Relaxed structures from a DFT study of an O vacancy near the interface of amorphous HfO2 on amorphous Al2O3

They can include metastable forms and reference structures, such as a clean host or a free molecule. Learned potentials proposed many of the starting structures, and made any amorphous part.

A periodic cell (Al52Hf40O157, charge +2), relaxed in r2SCAN:
249
Lattice="11 0 0 0 11 0 0 0 23.3476" pbc="T T T"
Al 7.74 5.739 0.007
Al 3.236 7.223 0.033
O 0.732 4.546 0.19
Hf 1.148 9.557 0.347
Hf 4.664 2.3 0.432
Hf 10.993 6.562 0.377
O 2.377 0.206 0.516
O 3.706 5.518 0.509
O 9.632 3.095 0.561
O 7.038 7.268 0.61
Hf 8.136 1.844 0.821
Hf 4.462 10.034 0.997
Hf 7.986 8.959 1.118
O 1.702 7.648 1.155
O 9.921 8.176 1.23
O 4.366 7.889 1.314
O 8.572 10.981 1.435
O 7.432 4.991 1.605
O 0.979 1.976 1.693
O 6.258 9.884 1.817
O 5.012 3.773 1.928
Hf 5.315 5.85 1.85
O 4.382 1.134 1.977
O 10.116 5.601 2.024
Hf 0.033 3.765 2.213
O 0.774 9.946 2.315
O 7.011 1.776 2.58
O 3.338 9.952 2.657
Hf 2.321 0.763 2.772
O 1.597 4.465 3.068
Hf 2.829 8.012 3.1
Hf 10.564 8.488 3.188
O 8.37 9.091 3.198
O 3.84 6.293 3.291
Hf 8.39 5.281 3.368
Hf 7.322 10.933 3.431
O 6.543 6.476 3.493
Hf 5.287 2.656 3.646
O 9.511 3.493 3.579
O 1.063 7.297 3.686
O 3.486 1.838 4.126
O 9.38 7.002 4.16
O 7.044 3.951 4.347
O 8.959 0.583 4.472
O 1.249 0.884 4.451
O 4.503 4.246 4.591
Hf 2.616 5.134 4.625
Hf 7.424 7.939 4.746
O 6.3 9.746 4.74
O 3.189 8.496 4.982
O 10.718 9.211 5.038
O 6.451 1.51 5.09
Hf 8.373 2.516 5.074
Hf 10.753 0.157 5.51
O 1.894 3.496 5.561
Hf 5.711 5.544 5.652
O 7.746 6.019 5.705
O 5.743 7.57 5.895
O 1.334 6.054 6.024
Hf 4.617 9.268 6.042
O 4.165 0.251 6.083
Hf 2.635 1.63 6.106
O 10.058 5.086 6.11
Hf 10.546 7.179 6.053
O 10.286 2.112 6.196
O 8.539 8.604 6.229
O 3.81 5.829 6.483
O 1.421 0.03 6.825
O 8.086 3.183 6.922
O 4.354 2.811 6.965
Hf 0.629 4.114 7.005
Hf 5.648 1.225 7.175
O 0.922 8.206 7.301
O 7.726 0.822 7.436
O 9.902 10.64 7.43
O 6.293 5.03 7.531
Hf 8.434 5.122 7.478
Hf 7.922 9.834 7.586
Hf 2.55 6.947 7.655
O 5.876 10.113 7.695
O 1.629 2.43 7.841
O 9.604 6.927 7.828
O 3.696 8.689 7.862
Hf 9.406 1.795 8.089
Hf 0.664 9.937 8.348
O 10.074 3.798 8.411
O 1.503 5.316 8.39
Hf 4.881 4.033 8.59
O 3.892 0.797 8.687
O 6.012 2.359 8.889
O 4.116 5.896 9.278
O 0.022 0.83 9.367
O 8.428 9.235 9.365
Hf 4.306 9.926 9.427
O 8.405 5.478 9.532
Hf 2.227 1.658 9.625
O 3.216 3.497 9.702
O 2.139 10.332 9.75
Hf 9.465 7.313 9.844
O 2.212 7.297 9.915
O 0.008 8.686 9.9
O 8.846 2.17 9.985
O 5.822 8.45 10.005
Hf 2.191 5.221 10.279
O 5.897 10.945 10.418
Hf 9.611 4.032 10.498
O 0.81 3.756 10.56
Hf 5.612 1.902 10.839
O 5.652 3.993 10.754
Hf 4.578 7.113 10.839
O 10.586 6.031 10.986
Hf 7.289 9.596 11.04
O 3.658 8.924 11.228
Hf 10.234 0.808 11.274
O 3.754 1.468 11.299
Hf 1.543 8.851 11.307
O 8.42 7.845 11.473
O 1.309 1.428 11.613
O 8.299 0.25 11.776
O 8.295 4.431 12.027
Al 6.562 4.742 12.016
O 3.239 5.931 11.983
O 6.174 6.482 12.002
O 10.168 2.664 12.092
O 0.013 10.086 12.105
Al 0.874 3.156 12.236
O 6.496 2.071 12.665
Al 10.784 6.25 12.749
Al 2.759 1.201 12.762
O 1.159 7.421 12.835
Al 7.533 7.295 12.94
O 6.882 9.056 12.967
O 0.635 4.738 13.13
Al 8.184 1.355 13.293
O 2.146 10.45 13.257
O 2.241 2.885 13.393
O 9.117 6.321 13.557
Al 2.764 6.588 13.586
O 9.876 0.729 13.705
O 4.222 0.646 13.795
O 6.646 4.6 13.818
Al 8.427 4.537 13.934
Al 0.358 10.644 13.858
O 3.574 8.176 14.005
Al 5.668 1.549 14.167
O 8.695 2.814 14.299
Al 3.556 9.97 14.268
O 4.416 5.851 14.433
O 7.077 0.481 14.489
Al 6.943 9.721 14.582
Al 1.571 4.028 14.703
O 6.795 7.266 14.717
Al 10.27 2.089 14.943
O 0.922 1.125 14.953
Al 4.958 7.49 14.958
Al 5.439 4.615 15.063
O 2.023 5.785 15.055
O 5.292 9.487 15.23
O 10.845 9.618 15.206
O 5.266 2.842 15.318
O 10.902 3.771 15.409
O 8.263 9.169 15.61
O 8.469 5.205 15.798
Al 8.228 7.29 15.874
O 3.103 10.599 15.942
O 2.459 3.069 16.038
Al 2.244 1.216 16.097
O 10.004 7.085 16.228
O 9.684 1.19 16.349
Al 10.3 5.2 16.414
Al 9.363 10.399 16.35
Al 0.092 8.458 16.48
O 4.314 7.314 16.625
Al 2.422 6.282 16.738
Al 4.699 10.365 16.708
O 5.852 4.815 16.869
O 5.441 0.826 17.119
Al 5.572 2.521 17.086
O 1.669 7.961 17.188
O 7.325 2.868 17.343
Al 7.657 4.665 17.299
O 0.802 5.575 17.319
O 7.321 7.193 17.457
Al 8.538 1.633 17.572
O 10.401 9.689 17.645
O 8.047 10.948 17.626
O 2.57 1.348 17.824
Al 2.615 3.345 17.783
Al 5.576 7.662 17.795
O 3.229 5.177 17.898
O 9.674 4.44 17.966
O 5.446 9.412 18.015
O 4.408 3.135 18.412
Al 4.934 4.988 18.463
Al 6.883 10.262 18.711
O 1.208 3.53 18.87
Al 0.209 5.031 18.937
Al 1.643 7.971 18.923
O 7.615 5.119 19.033
O 9.16 2.077 19.142
O 5.336 6.615 19.157
Al 7.929 6.967 19.262
Al 10.638 10.385 19.269
Al 2.559 0.679 19.451
O 7.599 8.851 19.492
O 0.774 0.683 19.618
Al 8.861 3.876 19.58
O 9.641 6.852 19.591
O 1.119 6.437 19.835
O 0.523 8.957 19.812
O 3.062 7.971 19.87
O 6.681 0.486 20.038
Al 0.824 2.455 20.248
O 5.318 4.476 20.263
O 3.728 10.658 20.315
O 2.622 2.118 20.418
Al 3.934 3.268 20.417
O 9.376 10.782 20.403
Al 8.25 1.318 20.531
O 10.402 4.171 20.517
Al 10.781 7.554 20.65
Al 2.711 6.356 20.823
O 7.867 3.107 20.862
Al 5.693 6.112 21.009
O 7.222 6.997 21.007
O 2.929 4.596 21.111
Al 3.928 8.923 21.099
Al 5.248 0.345 21.182
Al 7.193 8.733 21.211
O 5.058 2.258 21.347
O 5.602 9.437 21.403
Al 6.384 3.499 21.639
O 4.282 7.013 21.689
O 0.408 2.433 21.984
Al 9.459 10.647 22.17
O 8.418 1.047 22.298
O 10.947 8.102 22.29
Al 10.347 3.898 22.427
O 6.36 5.106 22.411
O 1.868 6.402 22.392
O 8.301 9.325 22.449
O 9.414 5.544 22.704
O 3.062 9.014 22.714
Al 2.463 4.614 22.92
O 0.017 10.955 22.87
O 5.046 0.391 22.952
O 2.81 2.853 23.217
Al 1.335 1.609 23.309
O 6.582 2.715 23.272

A periodic cell (Al52Hf40O157, charge +1, net moment 1 μB), relaxed in r2SCAN:
249
Lattice="11 0 0 0 11 0 0 0 23.3476" pbc="T T T"
Al 7.738 5.751 0.047
Al 3.246 7.188 0.039
O 0.7 4.544 0.164
Hf 10.998 6.577 0.307
Hf 1.128 9.543 0.347
Hf 4.61 2.314 0.434
O 2.345 0.206 0.515
O 9.594 3.112 0.538
O 3.716 5.471 0.505
O 7.058 7.271 0.672
Hf 8.088 1.875 0.801
Hf 4.463 10.021 0.991
Hf 8.001 8.974 1.08
O 1.688 7.644 1.182
O 9.974 8.248 1.171
O 4.369 7.85 1.334
O 8.548 0.01 1.429
O 7.423 4.971 1.628
O 0.931 1.968 1.69
O 6.262 9.867 1.809
Hf 5.31 5.832 1.858
O 4.344 1.141 1.985
O 4.996 3.763 1.957
O 10.129 5.645 2.033
Hf 0.027 3.791 2.183
O 0.781 9.945 2.331
O 6.996 1.772 2.59
O 3.34 9.941 2.646
Hf 2.299 0.75 2.755
O 1.595 4.441 3.074
Hf 2.841 7.999 3.094
Hf 10.587 8.434 3.158
O 8.396 9.075 3.169
O 3.843 6.274 3.304
Hf 8.395 5.276 3.377
Hf 7.346 10.923 3.4
O 6.539 6.46 3.519
O 9.513 3.494 3.566
Hf 5.274 2.638 3.658
O 1.091 7.269 3.722
O 3.477 1.821 4.138
O 9.389 6.997 4.171
O 7.055 3.948 4.364
O 8.965 0.575 4.473
O 1.25 0.873 4.457
O 4.506 4.232 4.61
Hf 2.617 5.127 4.624
Hf 7.442 7.941 4.736
O 6.315 9.744 4.715
O 3.215 8.504 4.972
O 10.733 9.191 5.008
O 6.46 1.518 5.118
Hf 8.383 2.51 5.077
Hf 10.76 0.132 5.505
O 1.908 3.49 5.575
Hf 5.725 5.546 5.642
O 7.764 6.02 5.709
O 5.771 7.576 5.905
O 1.348 6.044 6.039
Hf 10.571 7.176 6.046
Hf 4.641 9.268 6.033
O 4.182 0.249 6.095
Hf 2.64 1.615 6.107
O 10.076 5.076 6.112
O 10.296 2.093 6.198
O 8.553 8.616 6.219
O 3.824 5.848 6.471
O 1.434 0.014 6.828
O 8.11 3.176 6.932
O 4.372 2.806 6.985
Hf 0.647 4.114 7.018
Hf 5.669 1.224 7.179
O 0.942 8.204 7.303
O 9.926 10.628 7.438
O 7.751 0.815 7.458
O 6.308 5.023 7.523
Hf 8.449 5.117 7.474
Hf 7.943 9.827 7.593
Hf 2.575 6.947 7.657
O 5.899 10.109 7.695
O 1.635 2.419 7.849
O 9.621 6.928 7.822
O 3.714 8.69 7.855
Hf 9.436 1.786 8.096
O 10.1 3.789 8.424
O 1.507 5.331 8.402
Hf 0.687 9.931 8.365
Hf 4.918 4.02 8.606
O 3.911 0.791 8.695
O 6.042 2.344 8.906
O 4.148 5.888 9.279
O 0.044 0.817 9.387
O 8.461 9.222 9.367
Hf 4.326 9.919 9.424
O 8.431 5.468 9.529
Hf 2.248 1.658 9.633
O 3.231 3.502 9.678
Hf 9.502 7.303 9.84
O 2.165 10.331 9.759
O 2.271 7.3 9.934
O 0.048 8.665 9.919
O 8.882 2.163 10.001
O 5.845 8.434 10.004
Hf 2.221 5.214 10.277
O 5.913 10.928 10.428
Hf 9.627 4.028 10.512
O 0.849 3.747 10.579
O 5.66 3.973 10.766
Hf 4.586 7.114 10.845
Hf 5.642 1.882 10.858
O 10.605 6.004 10.991
Hf 7.316 9.58 11.041
O 3.695 8.937 11.235
Hf 10.258 0.816 11.301
O 3.766 1.504 11.288
Hf 1.579 8.861 11.345
O 8.441 7.816 11.457
O 1.341 1.432 11.637
O 8.32 0.245 11.774
O 8.289 4.42 12.033
Al 6.553 4.727 12.036
O 3.259 5.896 11.985
O 6.185 6.47 12.011
O 10.206 2.682 12.115
O 0.041 10.087 12.115
Al 0.919 3.15 12.258
O 6.524 2.054 12.681
Al 2.802 1.174 12.768
Al 10.803 6.235 12.751
O 1.169 7.402 12.829
Al 7.561 7.285 12.936
O 6.955 9.053 12.962
O 0.699 4.743 13.151
O 2.191 10.434 13.242
Al 8.191 1.326 13.306
O 2.259 2.858 13.469
O 9.143 6.295 13.55
Al 2.779 6.546 13.594
O 4.298 0.622 13.706
O 9.903 0.721 13.697
O 6.621 4.527 13.832
Al 8.412 4.518 13.944
Al 0.4 10.629 13.88
O 3.55 8.131 13.963
Al 5.691 1.536 14.188
Al 3.671 9.942 14.248
O 8.697 2.794 14.299
O 4.428 5.835 14.442
O 7.098 0.471 14.519
Al 6.912 9.707 14.597
Al 1.551 4.038 14.723
O 6.824 7.215 14.68
Al 10.268 2.075 14.939
Al 4.982 7.521 14.914
O 0.912 1.121 14.999
Al 5.424 4.578 15.096
O 2.054 5.786 15.122
O 5.278 9.394 15.13
O 10.85 9.589 15.199
O 5.22 2.773 15.397
O 10.872 3.777 15.399
O 8.261 9.149 15.598
O 8.454 5.198 15.776
O 3.103 10.655 15.787
Al 8.22 7.279 15.862
Al 2.211 1.22 16.169
O 2.286 3.061 16.237
O 10.01 7.042 16.258
Al 9.329 10.394 16.346
O 9.685 1.189 16.351
Al 10.268 5.181 16.43
Al 0.068 8.438 16.495
O 4.286 7.325 16.593
Al 2.602 6.496 16.727
O 5.843 4.861 16.85
Al 5.552 2.479 17.192
O 1.644 7.973 17.202
Al 4.232 10.659 17.151
O 5.583 0.747 17.35
O 7.318 2.881 17.317
Al 7.63 4.679 17.283
O 0.831 5.423 17.345
O 7.276 7.227 17.416
Al 8.527 1.643 17.561
O 10.36 9.67 17.625
O 8.058 10.954 17.628
Al 1.995 4.053 17.669
O 2.931 0.84 17.798
Al 5.531 7.724 17.794
O 3.242 5.306 17.936
O 9.571 4.481 17.967
O 5.202 9.437 18.059
O 4.523 3.173 18.482
Al 4.971 4.981 18.492
Al 6.683 10.404 18.566
Al 1.956 8.731 18.786
O 0.984 3.598 18.998
O 7.518 5.146 19.015
O 9.099 2.085 19.147
Al 10.936 5.17 19.119
O 5.322 6.649 19.144
Al 7.881 7.022 19.216
Al 10.561 10.405 19.229
O 7.433 8.925 19.381
Al 2.525 0.496 19.464
O 0.717 0.715 19.481
O 9.636 6.881 19.486
Al 8.699 3.855 19.591
O 0.523 9.032 19.776
O 2.987 7.952 19.933
O 1.008 6.317 19.981
O 6.606 0.472 20.06
Al 0.86 2.369 20.23
O 2.611 2.042 20.293
Al 3.902 3.238 20.3
O 5.268 4.535 20.333
O 9.332 10.791 20.393
Al 8.165 1.308 20.517
Al 10.865 7.58 20.529
O 3.701 10.622 20.482
O 10.116 4.283 20.589
O 7.68 3.054 20.8
Al 2.606 6.331 20.776
Al 5.692 6.167 21.013
O 7.225 7.069 20.964
O 2.88 4.555 21.077
Al 7.177 8.818 21.131
Al 5.21 0.352 21.242
Al 3.932 8.869 21.166
O 4.962 2.277 21.386
O 5.589 9.431 21.519
Al 6.275 3.546 21.645
O 4.266 7.018 21.707
O 0.375 2.459 21.931
O 10.979 8.101 22.216
Al 9.45 10.676 22.153
O 8.401 1.074 22.288
Al 10.292 3.926 22.4
O 6.383 5.162 22.417
O 1.886 6.384 22.429
O 8.295 9.348 22.414
O 9.39 5.589 22.756
O 3.056 8.998 22.779
Al 2.447 4.596 22.881
O 0.015 10.983 22.854
O 5.075 0.423 23.011
O 2.747 2.834 23.221
Al 1.273 1.598 23.296
O 6.531 2.76 23.279

A periodic cell (Al52Hf40O157), relaxed in r2SCAN:
249
Lattice="11 0 0 0 11 0 0 0 23.3476" pbc="T T T"
Al 7.759 5.753 0
Al 3.277 7.164 0.021
O 0.729 4.514 0.139
Hf 0.033 6.555 0.262
Hf 1.163 9.518 0.335
Hf 4.646 2.3 0.438
O 2.383 0.186 0.509
O 9.635 3.079 0.506
O 3.734 5.444 0.504
O 7.137 7.303 0.591
Hf 8.121 1.859 0.794
Hf 4.51 9.994 0.967
Hf 8.072 8.979 1.092
O 1.727 7.62 1.165
O 10.044 8.245 1.162
O 4.413 7.82 1.317
O 8.587 0.011 1.451
O 7.451 4.992 1.599
O 0.968 1.948 1.675
Hf 5.329 5.801 1.843
O 6.306 9.846 1.803
O 4.37 1.138 1.991
O 5.026 3.75 1.964
O 10.166 5.638 2.018
Hf 0.056 3.776 2.158
O 0.843 9.907 2.335
O 7.022 1.766 2.594
O 3.398 9.928 2.622
Hf 2.329 0.728 2.748
O 1.617 4.415 3.067
Hf 2.888 7.989 3.066
Hf 10.647 8.378 3.153
O 8.439 9.061 3.171
Hf 8.418 5.269 3.346
O 3.879 6.26 3.299
Hf 7.376 10.916 3.392
O 9.531 3.482 3.537
O 6.576 6.466 3.492
Hf 5.288 2.629 3.674
O 1.158 7.218 3.701
O 3.49 1.813 4.142
O 9.413 6.974 4.171
O 1.266 0.865 4.449
O 7.082 3.957 4.35
O 8.98 0.572 4.478
O 4.514 4.226 4.622
Hf 2.613 5.146 4.617
Hf 7.455 7.932 4.728
O 6.347 9.746 4.717
O 3.233 8.533 4.94
O 10.769 9.175 4.986
O 6.476 1.531 5.132
Hf 8.396 2.513 5.072
Hf 10.778 0.119 5.493
O 1.93 3.502 5.583
Hf 5.716 5.549 5.66
O 7.754 6.036 5.736
O 5.778 7.586 5.892
O 1.324 6.048 6.033
Hf 4.648 9.279 6.026
O 4.202 0.261 6.091
Hf 2.654 1.619 6.121
O 10.059 5.073 6.116
Hf 10.537 7.178 6.067
O 10.3 2.091 6.193
O 8.583 8.61 6.208
O 3.808 5.905 6.429
O 1.437 0.017 6.829
O 8.105 3.17 6.93
O 4.388 2.812 7.021
Hf 0.646 4.12 7.011
Hf 5.676 1.228 7.218
O 0.923 8.213 7.303
O 9.928 10.623 7.422
O 7.759 0.814 7.487
O 6.286 5.005 7.531
Hf 8.435 5.111 7.481
Hf 2.555 6.967 7.644
Hf 7.944 9.826 7.58
O 5.904 10.111 7.695
O 9.606 6.925 7.838
O 3.704 8.705 7.836
O 1.619 2.424 7.85
Hf 9.45 1.786 8.098
O 10.094 3.8 8.417
O 1.511 5.337 8.389
Hf 0.673 9.941 8.373
O 3.869 0.779 8.661
Hf 4.945 3.983 8.678
O 6.032 2.294 8.982
O 4.168 5.87 9.301
O 0.023 0.816 9.391
O 8.436 9.235 9.363
Hf 4.3 9.929 9.427
O 8.407 5.478 9.53
Hf 2.241 1.662 9.636
O 3.217 3.503 9.682
O 2.144 10.345 9.766
O 2.284 7.316 9.901
Hf 9.473 7.322 9.852
O 0.035 8.668 9.917
O 8.895 2.179 10.001
O 5.822 8.451 9.992
Hf 2.232 5.233 10.264
O 5.86 10.927 10.447
Hf 9.633 4.053 10.506
O 0.84 3.793 10.576
O 5.656 3.948 10.806
Hf 4.564 7.137 10.843
Hf 5.664 1.864 10.998
O 10.574 6.033 10.996
Hf 7.284 9.601 11.044
O 3.668 8.956 11.238
Hf 10.214 0.864 11.322
O 3.761 1.504 11.295
Hf 1.549 8.903 11.362
O 8.42 7.846 11.47
O 1.326 1.47 11.622
O 8.255 0.297 11.762
O 8.288 4.423 12.015
Al 6.562 4.76 12.027
O 3.228 5.931 11.983
O 6.175 6.494 11.975
O 10.205 2.736 12.114
O 10.99 10.11 12.099
Al 0.913 3.192 12.254
Al 2.785 1.214 12.777
O 6.435 2.03 12.84
Al 10.785 6.265 12.753
O 1.14 7.438 12.824
Al 7.524 7.301 12.945
O 6.888 9.058 12.952
O 0.693 4.786 13.152
O 2.133 10.456 13.191
Al 8.111 1.341 13.341
O 2.233 2.887 13.462
O 9.124 6.32 13.543
Al 2.755 6.581 13.6
O 9.886 0.767 13.657
O 4.217 0.64 13.773
O 6.659 4.664 13.809
Al 8.427 4.543 13.931
Al 0.363 10.659 13.88
O 3.491 8.183 13.96
Al 3.568 9.969 14.245
O 8.671 2.819 14.298
O 4.41 5.947 14.399
O 7.143 0.407 14.527
Al 5.613 1.429 14.516
Al 6.879 9.67 14.61
Al 1.542 4.06 14.732
O 6.784 7.277 14.704
Al 10.244 2.098 14.935
Al 4.922 7.598 14.931
O 0.884 1.149 15.006
Al 5.436 4.725 15.037
O 2.054 5.806 15.133
O 5.217 9.44 15.157
O 10.811 9.613 15.195
O 5.103 3.016 15.259
O 10.845 3.807 15.38
O 8.252 9.128 15.582
O 8.448 5.233 15.775
O 2.925 10.554 15.793
Al 8.214 7.287 15.881
Al 2.224 1.224 16.162
O 2.255 3.086 16.222
O 9.6 1.189 16.314
O 10.011 7.057 16.264
Al 9.287 10.398 16.304
O 5.384 0.901 16.413
Al 10.267 5.2 16.438
Al 0.057 8.472 16.518
O 4.264 7.395 16.625
O 5.851 4.973 16.812
Al 2.556 6.523 16.765
Al 5.403 2.562 16.996
Al 4.273 10.636 16.972
O 7.204 2.865 17.195
Al 7.609 4.637 17.235
O 1.61 7.978 17.218
O 0.834 5.417 17.353
Al 8.401 1.632 17.491
O 7.295 7.3 17.455
O 10.275 9.693 17.614
O 7.922 10.952 17.57
O 3.154 0.991 17.702
Al 2.012 4.059 17.67
Al 5.543 7.782 17.791
O 9.569 4.449 17.946
O 3.26 5.319 17.939
O 5.399 9.571 17.999
O 4.589 3.2 18.439
Al 5.013 5.017 18.474
Al 2.071 8.897 18.741
Al 6.897 10.221 18.745
O 1.02 3.598 19.013
O 7.5 5.109 18.965
O 8.976 2.09 19.064
Al 10.938 5.141 19.128
O 5.358 6.696 19.152
Al 7.91 6.956 19.228
Al 10.634 10.417 19.193
Al 2.623 0.359 19.288
O 0.759 0.749 19.359
O 9.663 6.796 19.478
O 7.601 8.836 19.533
Al 8.697 3.84 19.563
O 0.523 9.007 19.721
O 2.975 7.942 19.94
O 6.641 0.449 20.049
O 1.014 6.253 20.008
O 2.717 1.956 20.191
Al 0.995 2.311 20.19
Al 3.949 3.203 20.256
O 5.303 4.532 20.316
O 9.39 10.85 20.35
Al 8.188 1.324 20.507
Al 10.91 7.565 20.475
O 3.789 10.619 20.527
O 10.104 4.246 20.57
Al 2.618 6.317 20.749
O 7.72 3.067 20.837
Al 5.685 6.141 21.028
O 7.268 6.952 21.004
O 2.921 4.522 21.058
Al 3.952 8.87 21.149
Al 5.253 0.344 21.252
Al 7.228 8.687 21.264
O 5.008 2.271 21.382
O 5.648 9.365 21.554
Al 6.295 3.54 21.657
O 4.282 7.002 21.71
O 0.449 2.434 21.885
Al 9.505 10.679 22.102
O 0.017 8.071 22.185
O 8.419 1.047 22.281
Al 10.329 3.889 22.359
O 1.92 6.352 22.421
O 8.389 9.336 22.423
O 6.342 5.141 22.463
O 9.419 5.559 22.741
O 3.09 8.981 22.784
O 0.053 10.969 22.844
Al 2.48 4.569 22.854
O 5.149 0.415 23.023
O 2.788 2.811 23.209
Al 1.316 1.575 23.276
O 6.565 2.75 23.29

A periodic cell (Al52Hf40O157, charge +2), relaxed in HSE06:
249
Lattice="11 0 0 0 11 0 0 0 23.3476" pbc="T T T"
Al 7.737 5.755 0.014
Al 3.232 7.184 0.053
O 0.717 4.524 0.164
Hf 4.625 2.272 0.43
Hf 10.992 6.547 0.374
Hf 1.147 9.544 0.361
O 2.358 0.197 0.501
O 9.616 3.079 0.515
O 3.701 5.468 0.493
O 7.114 7.324 0.53
Hf 8.108 1.844 0.791
Hf 4.485 10.004 1
Hf 8.033 8.985 1.096
O 1.709 7.634 1.15
O 9.981 8.213 1.214
O 4.38 7.834 1.331
O 8.582 0.003 1.413
O 7.399 5.022 1.609
O 0.963 1.962 1.683
O 6.284 9.871 1.805
O 4.984 3.733 1.943
Hf 5.273 5.793 1.883
O 4.354 1.099 1.968
O 10.114 5.599 2.021
Hf 0.031 3.761 2.201
O 0.778 9.952 2.316
O 6.994 1.758 2.557
O 3.326 9.925 2.621
Hf 2.319 0.746 2.763
O 1.57 4.442 3.096
Hf 2.838 7.995 3.102
Hf 10.569 8.487 3.194
O 8.392 9.09 3.18
O 3.813 6.253 3.289
Hf 8.381 5.278 3.37
Hf 7.347 10.934 3.428
O 6.534 6.468 3.504
O 9.508 3.496 3.567
Hf 5.301 2.637 3.671
O 1.071 7.309 3.684
O 3.5 1.821 4.13
O 9.383 6.999 4.161
O 7.062 3.938 4.347
O 8.985 0.591 4.46
O 1.274 0.872 4.461
O 4.526 4.239 4.605
Hf 2.625 5.111 4.644
Hf 7.435 7.934 4.742
O 6.322 9.739 4.721
O 3.234 8.513 4.959
O 10.729 9.21 5.039
O 6.493 1.499 5.086
Hf 8.392 2.513 5.088
Hf 10.774 0.155 5.517
O 1.923 3.485 5.592
Hf 5.719 5.545 5.676
O 7.757 6.011 5.706
O 5.779 7.577 5.912
O 1.336 6.052 6.02
Hf 4.65 9.274 6.039
O 4.208 0.259 6.092
Hf 2.664 1.616 6.124
O 10.073 5.093 6.141
Hf 10.547 7.185 6.067
O 10.292 2.099 6.205
O 8.549 8.612 6.221
O 3.808 5.885 6.432
O 1.435 0.029 6.835
O 8.11 3.179 6.941
O 4.418 2.812 7.012
Hf 0.653 4.121 7.026
Hf 5.671 1.218 7.232
O 0.929 8.211 7.304
O 9.923 10.638 7.436
O 7.753 0.815 7.472
O 6.305 5.018 7.544
Hf 8.45 5.124 7.488
Hf 2.56 6.971 7.634
Hf 7.948 9.828 7.599
O 5.905 10.106 7.703
O 9.6 6.947 7.839
O 3.713 8.697 7.847
O 1.639 2.426 7.851
Hf 9.436 1.794 8.107
O 10.103 3.798 8.424
O 1.526 5.345 8.388
Hf 0.675 9.947 8.37
O 3.888 0.774 8.66
Hf 4.965 3.986 8.679
O 6.036 2.289 8.988
O 4.188 5.864 9.308
O 0.038 0.817 9.39
O 8.446 9.244 9.386
Hf 4.319 9.927 9.429
O 8.438 5.485 9.537
Hf 2.263 1.659 9.628
O 3.236 3.501 9.674
O 2.156 10.338 9.763
O 2.309 7.309 9.914
Hf 9.48 7.33 9.86
O 0.052 8.667 9.911
O 8.917 2.181 10.014
O 5.837 8.46 10.005
Hf 2.267 5.231 10.254
Hf 9.664 4.062 10.509
O 5.875 10.93 10.462
O 0.858 3.822 10.598
O 5.688 3.951 10.804
Hf 4.583 7.14 10.837
Hf 5.683 1.869 10.993
O 10.578 6.05 11.02
Hf 7.298 9.607 11.062
O 3.68 8.953 11.24
Hf 10.234 0.868 11.314
O 3.777 1.517 11.288
Hf 1.564 8.899 11.334
O 8.437 7.864 11.489
O 1.341 1.482 11.614
O 8.28 0.297 11.784
O 8.32 4.435 12.018
Al 6.598 4.774 12.008
O 3.266 5.915 11.986
O 6.195 6.503 11.98
O 10.219 2.733 12.113
O 0.008 10.11 12.097
Al 0.921 3.193 12.259
Al 2.8 1.221 12.755
O 6.469 2.041 12.84
Al 10.815 6.262 12.766
O 1.186 7.426 12.848
Al 7.549 7.301 12.944
O 6.889 9.057 12.98
O 0.696 4.771 13.187
O 2.152 10.465 13.152
Al 8.145 1.355 13.345
O 2.236 2.866 13.477
O 9.151 6.327 13.569
Al 2.783 6.581 13.571
O 4.251 0.635 13.74
O 9.915 0.77 13.674
O 6.698 4.691 13.796
Al 8.459 4.542 13.906
O 3.569 8.186 13.942
Al 0.386 10.66 13.853
Al 3.583 9.973 14.15
O 8.714 2.829 14.312
O 4.434 5.964 14.437
O 7.165 0.432 14.547
Al 5.637 1.462 14.469
Al 6.937 9.696 14.617
Al 1.565 4.014 14.734
O 6.816 7.283 14.715
Al 10.278 2.079 14.948
Al 4.994 7.614 14.901
O 0.914 1.101 15.035
Al 5.484 4.739 15.014
O 2.097 5.766 15.126
O 5.142 3.042 15.222
O 5.271 9.482 15.223
O 10.842 9.602 15.167
O 10.9 3.769 15.426
O 8.294 9.127 15.599
O 2.976 10.483 15.722
O 8.475 5.23 15.786
Al 8.258 7.271 15.866
Al 2.25 1.102 16.188
O 9.635 1.182 16.337
O 2.303 2.976 16.299
O 10.05 7.049 16.268
Al 9.337 10.397 16.309
O 5.335 0.969 16.401
Al 10.276 5.174 16.43
Al 0.094 8.464 16.45
Al 2.738 6.523 16.63
O 4.338 7.423 16.6
O 5.865 4.924 16.82
Al 4.442 10.517 16.76
Al 5.434 2.63 16.963
O 7.23 2.858 17.234
O 1.654 7.913 17.19
Al 7.639 4.633 17.25
O 0.802 5.39 17.387
O 7.337 7.265 17.449
Al 8.435 1.627 17.508
O 10.382 9.696 17.6
O 7.966 10.941 17.584
Al 2.013 4.058 17.657
O 3.074 0.537 17.768
Al 5.608 7.77 17.786
O 3.261 5.349 17.895
O 9.561 4.436 17.952
O 5.426 9.551 17.979
O 4.527 3.191 18.406
Al 5.012 5.011 18.458
Al 6.918 10.21 18.739
Al 1.63 7.916 18.932
O 1.028 3.592 19.019
O 7.515 5.1 18.982
O 9.042 2.079 19.081
Al 10.936 5.122 19.092
O 5.374 6.682 19.129
Al 7.902 6.931 19.229
Al 10.65 10.381 19.209
Al 2.671 0.513 19.433
O 0.861 0.64 19.463
O 9.663 6.758 19.521
O 7.625 8.819 19.514
Al 8.719 3.836 19.572
O 0.473 8.922 19.757
O 1.082 6.423 19.864
O 3.033 7.948 19.898
O 6.654 0.439 20.029
O 2.696 2.051 20.222
Al 0.946 2.326 20.216
Al 3.967 3.248 20.257
O 5.295 4.53 20.283
O 9.417 10.83 20.354
Al 8.2 1.312 20.499
O 3.743 10.581 20.455
O 10.148 4.278 20.572
Al 10.75 7.544 20.635
O 7.737 3.055 20.818
Al 2.706 6.316 20.826
Al 5.707 6.121 21.023
O 7.263 6.96 20.987
O 2.914 4.545 21.057
Al 3.952 8.86 21.15
Al 5.253 0.316 21.216
Al 7.222 8.69 21.246
O 5.016 2.251 21.324
O 5.636 9.381 21.454
Al 6.312 3.504 21.649
O 4.283 6.992 21.687
O 0.423 2.441 21.899
Al 9.484 10.681 22.124
O 8.411 1.051 22.261
O 10.958 8.073 22.262
Al 10.316 3.909 22.395
O 6.367 5.113 22.417
O 1.88 6.365 22.393
O 8.365 9.34 22.411
O 9.409 5.57 22.743
O 3.081 8.978 22.757
O 0.042 10.968 22.832
Al 2.455 4.574 22.876
O 5.072 0.381 22.971
O 2.776 2.816 23.19
Al 1.295 1.589 23.296
O 6.536 2.711 23.268
